Relaxed structures: Ca4As2HBr

The As and Br atoms of Ca4As2HBr were arranged in different patterns on the sites that they share. All patterns used one cell of 16 atoms with 6 of these sites, and the atoms and the lattice relaxed.

Ca4As2HBr (R-3m), R-3m order with 40% unlike pairs, relaxed in r2SCAN (VASP):
{"group": "R-3m", "cell": {"a": 4.303, "c": 38.302}, "sites": [["As", "6c", 0, 0, 0.2589], ["Br", "3b", 0, 0, 0.5], ["Ca", "6c", 0, 0, 0.1129], ["Ca", "6c", 0, 0, 0.3698], ["H", "3a", 0, 0, 0]]}

Ca4As2HBr (R-3m), R-3m order with 40% unlike pairs, relaxed in PBEsol (VASP):
{"group": "R-3m", "cell": {"a": 4.266, "c": 37.343}, "sites": [["As", "6c", 0, 0, 0.2598], ["Br", "3b", 0, 0, 0.5], ["Ca", "6c", 0, 0, 0.1127], ["Ca", "6c", 0, 0, 0.3683], ["H", "3a", 0, 0, 0]]}

Ca4As2HBr (R3m), R3m order with 30% unlike pairs, unstable to distortion according to a learned potential, relaxed in PBEsol (VASP):
{"group": "R3m", "cell": {"a": 4.224, "c": 77.592}, "sites": [["As", "3a", 0, 0, 0.1305], ["As", "3a", 0, 0, 0.2477], ["As", "3a", 0, 0, 0.3733], ["As", "3a", 0, 0, 0.8691], ["Br", "3a", 0, 0, 0.629], ["Br", "3a", 0, 0, 0.7511], ["Ca", "3a", 0, 0, 0.0599], ["Ca", "3a", 0, 0, 0.1841], ["Ca", "3a", 0, 0, 0.3185], ["Ca", "3a", 0, 0, 0.4456], ["Ca", "3a", 0, 0, 0.5584], ["Ca", "3a", 0, 0, 0.6885], ["Ca", "3a", 0, 0, 0.8167], ["Ca", "3a", 0, 0, 0.9318], ["H", "3a", 0, 0, 0.499], ["H", "3a", 0, 0, 0.9969]]}

Ca4As2HBr (R-3m), R-3m order with 20% unlike pairs, unstable to distortion according to a learned potential, relaxed in r2SCAN (VASP):
{"group": "R-3m", "cell": {"a": 4.232, "c": 81.145}, "sites": [["As", "6c", 0, 0, 0.2536], ["As", "6c", 0, 0, 0.3688], ["Br", "6c", 0, 0, 0.1272], ["Ca", "6c", 0, 0, 0.0576], ["Ca", "6c", 0, 0, 0.1838], ["Ca", "6c", 0, 0, 0.3164], ["Ca", "6c", 0, 0, 0.4297], ["H", "3a", 0, 0, 0], ["H", "3b", 0, 0, 0.5]]}

Ca4As2HBr (R-3m), R-3m order with 20% unlike pairs, unstable to distortion according to a learned potential, relaxed in PBEsol (VASP):
{"group": "R-3m", "cell": {"a": 4.166, "c": 80.002}, "sites": [["As", "6c", 0, 0, 0.2537], ["As", "6c", 0, 0, 0.3687], ["Br", "6c", 0, 0, 0.1268], ["Ca", "6c", 0, 0, 0.0576], ["Ca", "6c", 0, 0, 0.1836], ["Ca", "6c", 0, 0, 0.3168], ["Ca", "6c", 0, 0, 0.4303], ["H", "3a", 0, 0, 0], ["H", "3b", 0, 0, 0.5]]}

Ca4As2HBr (R3m), R3m order with 20% unlike pairs, relaxed in r2SCAN (VASP):
{"group": "R3m", "cell": {"a": 4.528, "c": 35.199}, "sites": [["As", "3a", 0, 0, 0.2664], ["As", "3a", 0, 0, 0.5003], ["Br", "3a", 0, 0, 0.7327], ["Ca", "3a", 0, 0, 0.1335], ["Ca", "3a", 0, 0, 0.3559], ["Ca", "3a", 0, 0, 0.6221], ["Ca", "3a", 0, 0, 0.8791], ["H", "3a", 0, 0, 0.0099]]}

Ca4As2HBr (R3m), R3m order with 20% unlike pairs, relaxed in PBEsol (VASP):
{"group": "R3m", "cell": {"a": 4.489, "c": 34.23}, "sites": [["As", "3a", 0, 0, 0.5003], ["As", "3a", 0, 0, 0.7341], ["Br", "3a", 0, 0, 0.2668], ["Ca", "3a", 0, 0, 0.121], ["Ca", "3a", 0, 0, 0.3765], ["Ca", "3a", 0, 0, 0.6432], ["Ca", "3a", 0, 0, 0.8679], ["H", "3a", 0, 0, 0.9901]]}
